Relaxed structures from a DFT study of an N dangling bond (backed by two Si) near the interface of Si3N4 on Si(001)

They can include metastable forms and reference structures, such as a clean host or a free molecule. Learned potentials proposed many of the starting structures, and made any amorphous part.

A reaction's end (H19N72Si163, net moment 1 μB), relaxed in r2SCAN:
254
Lattice="11.5491 0 0 0 11.5491 0 0.5542 0.4135 28.1478" pbc="T T T"
N 6.853 3.528 0.034
Si 6.555 8.95 0.046
N 11.395 5.022 0.101
N 6.549 10.639 0.125
H 0.098 5.987 0.276
N 4.029 3.932 0.476
N 4.15 0.221 0.575
Si 9.706 0.456 0.802
Si 9.917 4.551 0.988
Si 9.71 8.468 0.975
Si 2.471 3.456 1.153
Si 5.634 3.797 1.221
Si 2.542 11.517 1.24
Si 2.806 7.724 1.331
Si 5.639 11.414 1.415
Si 5.202 7.834 1.549
Si 9.959 2.365 2.225
Si 2.117 5.663 2.349
Si 9.761 6.388 2.379
Si 5.877 5.808 2.513
Si 9.623 10.205 2.488
Si 5.984 1.916 2.583
Si 2.156 9.636 2.58
Si 2.258 1.801 2.711
Si 5.709 9.678 2.933
Si 8.027 2.162 3.731
Si 0.175 6.056 3.706
Si 0.192 2.146 3.796
Si 7.865 6.051 3.776
Si 0.091 9.884 3.772
Si 3.958 5.773 3.893
Si 7.816 9.849 3.958
Si 4.137 1.93 4.061
Si 3.832 9.735 4.224
Si 0.173 4.109 5.115
Si 7.92 4.08 5.122
Si 0.158 7.927 5.147
Si 0.156 0.223 5.201
Si 7.884 0.27 5.232
Si 7.844 7.887 5.247
Si 4.037 3.928 5.306
Si 3.941 7.701 5.323
Si 3.996 0.122 5.499
Si 9.819 4.061 6.522
Si 9.8 0.181 6.607
Si 2.053 4.033 6.568
Si 6.011 4.033 6.565
Si 2.012 7.849 6.618
Si 5.921 7.84 6.605
Si 9.8 7.861 6.558
Si 2.004 0.203 6.694
Si 6.003 0.187 6.691
Si 9.802 2.153 7.922
Si 9.804 5.951 7.941
Si 5.968 2.149 7.985
Si 2.029 2.155 7.991
Si 2.045 5.934 7.964
Si 5.959 5.934 7.964
Si 2.058 9.769 7.981
Si 5.963 9.757 7.98
Si 9.797 9.77 7.957
Si 3.999 2.158 9.299
Si 7.9 2.153 9.322
Si 11.702 5.936 9.342
Si 3.999 5.96 9.29
Si 7.878 5.952 9.317
Si 7.875 9.742 9.346
Si 4.01 9.777 9.311
Si 11.677 2.154 9.354
Si 11.707 9.748 9.357
Si 4.008 0.189 10.599
Si 7.882 0.187 10.608
Si 11.707 0.179 10.631
Si 3.99 4.074 10.684
Si 7.872 4.07 10.72
Si 11.707 4.065 10.747
Si 4.006 7.849 10.703
Si 7.863 7.822 10.745
Si 11.718 7.821 10.752
Si 5.941 0.227 11.926
Si 2.095 0.209 11.961
Si 5.905 4.09 12.046
Si 9.79 11.676 11.972
Si 2.103 4.085 12.101
Si 9.789 4.076 12.097
Si 2.111 7.835 12.126
Si 5.909 7.833 12.104
Si 9.788 7.788 12.113
Si 5.875 2.132 13.316
Si 9.8 2.064 13.271
Si 2.067 9.86 13.334
Si 5.968 9.875 13.281
Si 2.139 2.108 13.356
Si 9.788 9.762 13.359
Si 2.134 5.936 13.606
Si 5.873 5.917 13.564
Si 9.795 5.923 13.599
Si 7.846 2.026 14.531
Si 11.722 2.029 14.598
Si 4.039 10.026 14.577
Si 7.854 9.743 14.681
Si 11.701 9.784 14.717
Si 4.019 2.199 14.794
Si 7.803 5.851 14.924
Si 11.756 5.931 14.991
Si 4.019 5.932 15.12
Si 7.844 11.726 15.925
Si 4.116 8.226 15.98
Si 11.639 11.731 16.024
Si 4.008 0.286 16.129
Si 7.864 3.748 16.079
Si 11.715 3.797 16.101
Si 7.763 7.871 16.152
Si 11.836 7.984 16.249
Si 3.992 3.813 16.576
H 9.605 9.793 17.135
Si 9.679 0.687 17.284
Si 9.794 3.162 17.285
Si 9.736 8.304 17.307
Si 2.355 8.687 17.403
Si 6.024 11.71 17.39
Si 1.989 11.794 17.404
Si 5.902 8.538 17.473
Si 6.169 3.228 17.645
Si 1.807 3.317 17.737
N 6.073 10.142 18.185
N 2.113 10.255 18.265
N 1.627 1.648 18.485
N 6.277 1.56 18.456
N 2.766 7.442 18.557
H 6.383 6.686 18.826
N 5.654 7.392 18.757
N 9.806 4.005 18.875
N 6.651 4.345 18.946
N 1.339 4.534 18.945
H 11.579 7.189 18.909
H 6.816 10.108 18.895
N 4.018 5.11 19.439
Si 4.176 6.843 19.418
N 11.135 9.894 19.436
Si 9.932 11.16 19.394
Si 1.351 7.34 19.549
Si 9.828 8.715 19.611
Si 8.227 4.074 19.674
Si 11.332 4.255 19.762
Si 1.246 10.155 19.797
Si 0.783 1.374 20.052
N 8.756 10.082 20.115
N 10.67 0.874 20.225
Si 6.414 1.698 20.215
Si 5.37 4.312 20.189
Si 2.472 4.901 20.272
H 10.047 1.655 20.401
N 7.825 2.625 20.614
N 1.63 8.739 20.559
N 5.101 2.715 20.696
N 0.505 2.931 20.659
N 1.74 6.338 20.825
N 1.59 11.542 20.812
H 3.995 10.253 20.875
N 9.299 7.765 20.986
H 6.151 8.738 20.954
N 8.394 5.051 21.09
N 4.151 7.179 21.192
N 10.951 5.07 21.274
N 5.99 0.579 21.506
Si 2.574 7.728 21.539
H 6.517 5.799 21.623
Si 8.364 9.228 21.592
N 5.782 5.104 21.669
Si 9.595 6.153 21.688
N 6.629 9.268 21.682
N 3.093 4.383 21.821
N 3.987 10.403 21.886
Si 11.248 3.489 22.046
Si 8.301 3.59 21.997
Si 4.883 1.81 22.156
Si 4.293 5.715 22.225
Si 2.651 11.48 22.235
Si 5.696 10.594 22.286
N 3.17 1.582 22.364
N 9.785 2.773 22.38
H 11.589 8.763 22.495
Si 2.504 3.114 22.839
H 11.022 11.563 22.802
H 6.351 7.634 22.984
N 11.302 7.968 23.055
N 2.406 8.079 23.125
N 0.82 3.042 23.218
N 8.958 9.536 23.23
N 9.283 6.413 23.425
N 7.994 3.803 23.711
N 5.438 2.035 23.818
Si 9.811 8.079 23.835
N 2.094 10.841 23.81
N 10.888 11.516 23.812
N 8.22 0.94 23.857
Si 9.107 2.409 23.903
N 4.218 5.943 23.931
Si 1.099 7.428 23.941
N 6.052 10.818 23.998
N 1.354 5.787 24.099
H 4.435 7.929 24.238
Si 9.223 11.077 24.18
Si 2.663 9.249 24.325
Si 6.585 0.88 24.443
N 3.076 3.527 24.382
H 0.592 5.272 24.532
Si 8.397 5.314 24.491
N 4.293 8.821 24.703
Si 11.986 2.742 24.841
Si 2.822 5.201 24.755
Si 0.794 11.538 24.777
N 7.052 6.268 24.933
Si 5.493 5.636 25.035
N 10.278 2.505 25.073
Si 4.461 2.794 25.074
N 1.398 8.434 25.333
Si 5.557 9.763 25.285
N 1.291 1.482 25.535
N 10.091 8.393 25.559
N 5.229 4.134 25.804
N 11.946 4.079 25.906
N 8.803 10.831 25.856
N 9.12 4.875 26.024
N 6.574 1.006 26.187
N 11.88 10.713 26.151
N 3.921 1.724 26.316
Si 10.309 3.71 26.26
N 6.981 8.83 26.288
Si 11.657 9.035 26.268
Si 8.813 9.219 26.359
N 2.807 5.337 26.496
Si 6.768 7.065 26.469
N 4.752 10.575 26.523
N 5.188 6.517 26.588
Si 2.303 1.712 26.942
Si 5.035 0.629 27.002
H 4.038 10.033 26.991
Si 7.998 11.935 27.032
Si 4.434 5.059 27.082
Si 1.412 4.571 27.166
H 10.273 3.244 27.643
Si 8.583 5.075 27.69
N 7.793 6.577 27.713
Si 11.992 11.074 27.829
N 9.031 1.325 27.9
N 2.053 3.176 27.943
H 2.978 8.323 28.049
N 11.598 9.246 28.034
N 2.033 11.879 27.997
H 7.741 2.972 28.123
H 8.383 7.305 28.103
N 8.837 9.002 28.07

A reaction's end (H17N72Si163, net moment 1 μB), relaxed in r2SCAN:
252
Lattice="11.5491 0 0 0 11.5491 0 0.5542 0.4135 28.1478" pbc="T T T"
N 6.877 3.535 0.037
Si 6.556 8.976 -0.001
N 11.421 5.008 0.107
H 0.092 5.99 0.227
N 6.616 10.67 0.156
N 4.046 3.928 0.463
N 4.189 0.284 0.6
Si 9.76 0.443 0.791
Si 9.724 8.471 0.95
Si 9.93 4.551 0.965
Si 2.492 3.447 1.131
Si 5.647 3.807 1.208
Si 2.579 11.53 1.232
Si 2.826 7.728 1.315
Si 5.677 11.434 1.42
Si 5.221 7.855 1.524
Si 9.977 2.363 2.229
Si 2.135 5.667 2.337
Si 9.775 6.392 2.377
Si 5.888 5.825 2.494
Si 9.65 10.187 2.497
Si 6.008 1.935 2.588
Si 2.182 9.638 2.574
Si 2.275 1.81 2.712
Si 5.723 9.681 2.928
Si 8.048 2.169 3.735
Si 0.194 6.053 3.692
Si 0.213 2.152 3.795
Si 7.876 6.055 3.763
Si 0.116 9.887 3.766
Si 3.975 5.777 3.881
Si 7.828 9.858 3.953
Si 4.156 1.938 4.057
Si 3.849 9.743 4.221
Si 0.187 4.117 5.117
Si 7.935 4.09 5.121
Si 0.174 7.926 5.142
Si 0.171 0.227 5.2
Si 7.901 0.276 5.232
Si 7.858 7.89 5.241
Si 4.051 3.936 5.302
Si 3.96 7.701 5.317
Si 4.01 0.127 5.497
Si 9.833 4.066 6.52
Si 9.814 0.184 6.605
Si 2.07 4.037 6.566
Si 6.026 4.036 6.562
Si 5.937 7.844 6.6
Si 2.027 7.853 6.611
Si 9.814 7.865 6.551
Si 2.018 0.208 6.692
Si 6.017 0.19 6.687
Si 9.813 2.156 7.919
Si 9.815 5.957 7.939
Si 2.04 2.158 7.988
Si 5.978 2.151 7.981
Si 2.058 5.938 7.961
Si 5.969 5.935 7.961
Si 2.071 9.773 7.976
Si 5.975 9.76 7.976
Si 9.809 9.774 7.954
Si 4.01 2.159 9.295
Si 7.91 2.154 9.317
Si 11.687 2.156 9.35
Si 11.713 5.94 9.339
Si 4.011 5.962 9.287
Si 7.889 5.954 9.313
Si 7.886 9.742 9.341
Si 4.022 9.776 9.306
Si 11.717 9.748 9.353
Si 4.016 0.188 10.593
Si 7.89 0.187 10.601
Si 11.716 0.181 10.625
Si 3.996 4.074 10.68
Si 7.878 4.069 10.714
Si 11.715 4.066 10.742
Si 7.871 7.823 10.741
Si 11.728 7.824 10.749
Si 4.014 7.85 10.7
Si 5.948 0.226 11.921
Si 2.103 0.208 11.956
Si 5.912 4.089 12.042
Si 9.797 11.675 11.965
Si 2.11 4.084 12.097
Si 9.795 4.075 12.091
Si 2.119 7.833 12.124
Si 5.916 7.83 12.1
Si 9.796 7.786 12.109
Si 5.877 2.129 13.31
Si 9.801 2.061 13.264
Si 2.07 9.86 13.329
Si 5.974 9.872 13.273
Si 2.143 2.106 13.35
Si 9.793 9.763 13.351
Si 2.138 5.933 13.603
Si 5.878 5.914 13.56
Si 9.799 5.919 13.593
Si 7.847 2.022 14.53
Si 11.724 2.026 14.592
Si 4.044 10.024 14.571
Si 7.859 9.739 14.675
Si 11.704 9.78 14.713
Si 4.022 2.198 14.792
Si 7.806 5.845 14.921
Si 11.759 5.926 14.988
Si 4.024 5.925 15.118
Si 7.848 11.719 15.921
Si 4.117 8.22 15.967
Si 11.633 11.729 16.017
Si 4.012 0.282 16.123
Si 7.864 3.741 16.079
Si 11.715 3.792 16.096
Si 7.771 7.867 16.142
Si 11.832 7.981 16.244
Si 3.995 3.805 16.581
H 9.603 9.79 17.118
Si 9.678 0.679 17.289
Si 9.796 3.155 17.285
Si 9.736 8.304 17.313
Si 2.356 8.677 17.393
Si 6.027 11.698 17.396
Si 1.987 11.786 17.399
Si 5.903 8.523 17.462
Si 6.173 3.211 17.653
Si 1.805 3.304 17.735
N 6.066 10.125 18.175
N 2.1 10.244 18.245
N 6.283 1.543 18.458
N 1.622 1.637 18.475
N 2.767 7.419 18.526
N 5.648 7.354 18.713
H 6.383 6.657 18.797
N 9.807 3.994 18.87
N 6.652 4.329 18.945
N 1.336 4.517 18.934
H 11.586 7.165 18.883
H 6.758 10.085 18.934
N 4.018 5.082 19.423
Si 4.175 6.818 19.398
N 11.124 9.889 19.431
Si 9.921 11.153 19.411
Si 1.355 7.318 19.529
Si 9.812 8.715 19.622
Si 8.228 4.062 19.675
Si 11.334 4.244 19.763
Si 1.24 10.145 19.79
Si 0.785 1.36 20.057
N 8.743 10.079 20.128
N 10.667 0.873 20.219
Si 6.422 1.675 20.23
Si 5.368 4.295 20.195
Si 2.475 4.88 20.266
H 10.048 1.652 20.416
N 1.632 8.721 20.523
N 7.832 2.614 20.613
N 5.111 2.696 20.701
N 0.509 2.921 20.658
N 1.751 6.323 20.804
H 4.035 10.312 20.844
N 1.592 11.528 20.8
N 9.284 7.755 20.98
N 8.398 5.044 21.085
N 4.16 7.17 21.16
H 6.082 8.584 21.154
N 10.954 5.062 21.27
N 5.998 0.551 21.511
Si 2.584 7.726 21.52
H 6.515 5.8 21.594
Si 8.337 9.21 21.607
N 5.78 5.108 21.661
Si 9.599 6.149 21.687
N 6.619 9.217 21.744
N 3.094 4.361 21.809
N 3.992 10.39 21.861
Si 11.255 3.481 22.049
Si 8.302 3.586 21.997
Si 4.887 1.784 22.162
Si 4.283 5.713 22.218
Si 2.653 11.447 22.245
Si 5.692 10.559 22.316
N 3.173 1.56 22.363
N 9.788 2.773 22.38
H 11.589 8.761 22.501
Si 2.51 3.092 22.839
H 11.04 11.54 22.808
N 11.292 7.95 23.033
N 2.388 8.063 23.091
N 0.822 3.02 23.219
N 8.969 9.538 23.231
N 9.275 6.413 23.416
N 7.996 3.805 23.708
N 5.454 2.046 23.814
Si 9.814 8.078 23.832
N 2.098 10.795 23.79
N 10.901 11.515 23.817
N 8.23 0.938 23.854
Si 9.108 2.408 23.902
N 4.194 5.917 23.906
Si 1.099 7.416 23.918
N 6.043 10.841 24.017
N 1.343 5.765 24.075
Si 9.238 11.077 24.177
Si 2.763 9.17 24.332
Si 6.595 0.885 24.446
N 3.069 3.509 24.386
H 0.577 5.259 24.505
Si 8.369 5.331 24.477
Si 2.816 5.195 24.734
Si 11.99 2.716 24.844
N 4.298 8.812 24.75
Si 0.83 11.5 24.758
N 7.034 6.314 24.897
Si 5.46 5.706 25.014
N 10.276 2.501 25.077
Si 4.481 2.815 25.062
N 1.401 8.383 25.322
Si 5.475 9.776 25.277
N 1.304 1.459 25.535
N 10.098 8.387 25.556
N 5.24 4.17 25.779
N 11.949 4.058 25.913
N 8.836 10.841 25.863
N 9.114 4.891 26.006
N 11.919 10.686 26.144
N 6.622 1.045 26.199
Si 10.303 3.724 26.239
Si 11.682 9.005 26.246
N 3.955 1.73 26.311
N 7.012 8.848 26.309
Si 8.827 9.221 26.353
N 2.813 5.327 26.485
Si 6.765 7.094 26.451
N 5.192 6.533 26.604
N 4.876 10.581 26.651
Si 2.331 1.702 26.922
Si 8.039 0.399 27.025
Si 5.088 0.665 27.015
H 4.018 10.137 26.952
Si 4.448 5.067 27.063
Si 1.428 4.559 27.154
H 10.228 3.282 27.637
Si 8.585 5.096 27.669
N 7.788 6.587 27.704
Si 12.038 11.044 27.812
N 9.086 1.328 27.908
N 2.07 3.164 27.938
H 2.986 8.321 28.038
N 11.624 9.227 28.031
N 2.071 11.871 27.994
H 7.76 2.979 28.115
H 8.384 7.32 28.078
N 8.854 9.01 28.073

A reaction's end (H19N72Si163, net moment 1 μB), relaxed in HSE06:
254
Lattice="11.5491 0 0 0 11.5491 0 0.5542 0.4135 28.1478" pbc="T T T"
N 6.87 3.529 0.055
N 11.421 4.978 0.137
H 0.067 5.967 0.228
N 6.593 10.662 0.157
N 4.036 3.926 0.487
N 4.17 0.273 0.602
Si 9.741 0.43 0.792
Si 9.71 8.472 0.942
Si 9.925 4.53 0.982
Si 2.486 3.437 1.145
Si 5.638 3.803 1.221
Si 2.564 11.522 1.235
Si 2.821 7.719 1.343
Si 5.656 11.424 1.421
Si 5.213 7.849 1.541
Si 9.961 2.344 2.246
Si 2.129 5.655 2.35
Si 9.77 6.385 2.385
Si 5.881 5.82 2.504
Si 9.647 10.17 2.513
Si 5.993 1.924 2.593
Si 2.18 9.635 2.588
Si 2.265 1.798 2.722
Si 5.714 9.678 2.935
Si 8.032 2.161 3.745
Si 0.188 6.048 3.7
Si 0.203 2.143 3.804
Si 7.87 6.053 3.771
Si 0.115 9.881 3.778
Si 3.968 5.773 3.89
Si 7.818 9.857 3.962
Si 4.146 1.933 4.067
Si 3.844 9.744 4.234
Si 0.178 4.112 5.124
Si 7.928 4.086 5.128
Si 0.163 0.222 5.212
Si 7.894 0.273 5.244
Si 0.169 7.92 5.152
Si 7.853 7.887 5.248
Si 4.045 3.932 5.31
Si 3.955 7.698 5.322
Si 4.005 0.126 5.51
Si 9.826 4.064 6.527
Si 9.808 0.181 6.615
Si 2.063 4.035 6.571
Si 6.019 4.035 6.568
Si 5.93 7.845 6.605
Si 2.024 7.852 6.617
Si 9.808 7.864 6.558
Si 2.011 0.207 6.701
Si 6.012 0.189 6.698
Si 9.809 2.155 7.927
Si 9.81 5.955 7.945
Si 2.034 2.159 7.995
Si 5.975 2.152 7.989
Si 2.053 5.937 7.965
Si 5.966 5.935 7.965
Si 2.067 9.772 7.983
Si 5.971 9.759 7.984
Si 9.804 9.772 7.962
Si 4.006 2.161 9.3
Si 7.906 2.157 9.324
Si 11.709 5.942 9.343
Si 4.007 5.965 9.289
Si 7.885 5.956 9.318
Si 7.882 9.742 9.348
Si 4.017 9.777 9.312
Si 11.682 2.158 9.357
Si 11.714 9.749 9.359
Si 4.013 0.191 10.597
Si 7.887 0.189 10.607
Si 11.713 0.182 10.63
Si 3.995 4.078 10.682
Si 7.876 4.072 10.72
Si 11.712 4.069 10.746
Si 7.868 7.824 10.747
Si 4.011 7.852 10.704
Si 11.725 7.825 10.755
Si 5.944 0.229 11.925
Si 2.1 0.212 11.959
Si 5.91 4.095 12.045
Si 9.793 11.679 11.969
Si 2.108 4.09 12.097
Si 9.793 4.083 12.094
Si 2.118 7.836 12.127
Si 5.913 7.833 12.106
Si 9.792 7.79 12.114
Si 5.875 2.134 13.311
Si 9.802 2.068 13.265
Si 2.07 9.864 13.33
Si 5.973 9.876 13.278
Si 2.142 2.112 13.35
Si 9.79 9.768 13.356
Si 2.137 5.937 13.605
Si 5.875 5.918 13.565
Si 9.797 5.926 13.599
Si 7.848 2.032 14.526
Si 11.724 2.038 14.592
Si 4.043 10.028 14.573
Si 7.856 9.746 14.682
Si 11.704 9.788 14.711
Si 4.02 2.204 14.791
Si 7.805 5.851 14.926
Si 11.759 5.933 14.99
Si 4.021 5.924 15.121
Si 7.849 11.733 15.918
Si 4.115 8.223 15.968
Si 11.643 11.738 16.011
Si 4.014 0.289 16.122
Si 7.858 3.745 16.081
Si 11.709 3.8 16.1
Si 7.771 7.874 16.149
Si 11.837 7.992 16.241
Si 3.987 3.809 16.581
H 9.61 9.813 17.105
Si 9.688 0.691 17.269
Si 9.788 3.162 17.289
Si 9.744 8.326 17.303
Si 2.357 8.69 17.393
Si 6.03 11.713 17.389
Si 1.992 11.798 17.398
Si 5.898 8.534 17.463
Si 6.166 3.214 17.653
Si 1.796 3.312 17.739
N 6.088 10.14 18.159
N 2.118 10.256 18.241
N 1.623 1.647 18.471
N 6.278 1.556 18.457
N 2.761 7.43 18.523
N 5.63 7.385 18.731
N 9.79 3.996 18.875
N 6.636 4.334 18.94
N 1.32 4.519 18.939
H 6.382 6.716 18.856
H 11.581 7.195 18.863
H 6.819 10.106 18.877
N 3.995 5.092 19.411
Si 4.159 6.826 19.406
N 11.152 9.888 19.401
Si 9.953 11.153 19.372
Si 1.35 7.334 19.52
Si 9.841 8.718 19.612
Si 8.209 4.074 19.681
Si 11.318 4.245 19.767
Si 1.258 10.154 19.782
Si 0.789 1.368 20.049
N 8.785 10.084 20.093
N 10.679 0.872 20.195
Si 6.396 1.707 20.228
Si 5.34 4.296 20.177
Si 2.458 4.892 20.266
H 10.056 1.642 20.41
N 1.638 8.728 20.52
N 7.802 2.639 20.624
N 5.065 2.703 20.68
N 0.497 2.925 20.66
N 1.723 6.33 20.796
N 1.599 11.539 20.793
H 6.178 8.877 20.867
H 4.015 10.314 20.858
N 9.295 7.775 20.979
N 8.384 5.059 21.09
N 4.136 7.155 21.166
N 10.935 5.06 21.275
N 5.983 0.607 21.526
Si 2.565 7.715 21.521
N 5.755 5.079 21.644
H 6.496 5.762 21.592
Si 8.363 9.257 21.581
N 6.647 9.364 21.625
Si 9.586 6.162 21.695
N 3.074 4.374 21.812
N 3.993 10.423 21.871
Si 11.238 3.482 22.049
Si 8.293 3.601 22.003
Si 4.864 1.816 22.163
Si 4.277 5.705 22.223
Si 2.644 11.465 22.245
Si 5.691 10.617 22.301
N 3.155 1.578 22.37
N 9.772 2.768 22.375
H 11.577 8.72 22.485
H 6.228 7.535 22.632
Si 2.49 3.107 22.842
H 11.015 11.545 22.819
N 11.275 7.928 23.037
H 6.624 7.1 23.082
N 2.368 8.063 23.09
N 0.805 3.035 23.222
N 8.956 9.544 23.224
N 9.244 6.42 23.427
N 8.003 3.808 23.717
N 5.434 2.052 23.823
Si 9.796 8.081 23.828
N 2.075 10.806 23.782
N 10.879 11.522 23.826
N 8.219 0.944 23.872
Si 9.106 2.409 23.904
N 4.201 5.899 23.919
Si 1.088 7.413 23.928
N 6.042 10.841 24.011
N 1.344 5.768 24.106
Si 9.218 11.078 24.186
Si 2.738 9.185 24.319
N 3.047 3.506 24.396
Si 6.58 0.89 24.451
H 0.587 5.261 24.546
Si 8.38 5.318 24.506
N 4.27 8.831 24.745
Si 11.989 2.724 24.847
Si 2.817 5.191 24.752
Si 0.811 11.507 24.758
Si 5.45 5.684 25.048
N 7.04 6.251 24.986
N 10.276 2.513 25.076
Si 4.457 2.804 25.073
N 1.379 8.402 25.313
Si 5.457 9.778 25.267
N 1.291 1.458 25.539
N 10.08 8.396 25.55
N 5.206 4.154 25.805
N 11.948 4.054 25.927
N 8.807 10.83 25.866
N 9.128 4.889 26.033
N 11.897 10.696 26.145
N 6.603 1.04 26.203
Si 11.658 9.017 26.235
N 3.937 1.708 26.313
Si 10.307 3.715 26.259
N 7.001 8.825 26.319
Si 8.806 9.213 26.357
N 2.801 5.324 26.505
Si 6.755 7.07 26.498
N 5.176 6.52 26.629
N 4.878 10.565 26.658
Si 2.319 1.692 26.928
H 4.021 10.116 26.947
Si 5.075 0.65 27.019
Si 8.017 11.937 27.028
Si 4.428 5.056 27.086
Si 1.425 4.543 27.171
H 10.227 3.255 27.654
Si 8.581 5.086 27.69
N 7.78 6.575 27.754
Si 12.02 11.04 27.813
N 9.067 1.308 27.917
N 2.073 3.152 27.95
N 11.603 9.232 28.022
N 2.047 11.866 28.005
H 7.744 2.973 28.127
H 8.373 7.313 28.121
H 2.98 8.316 28.069
N 8.838 9.007 28.076
Si 7.09 9.382 28.141
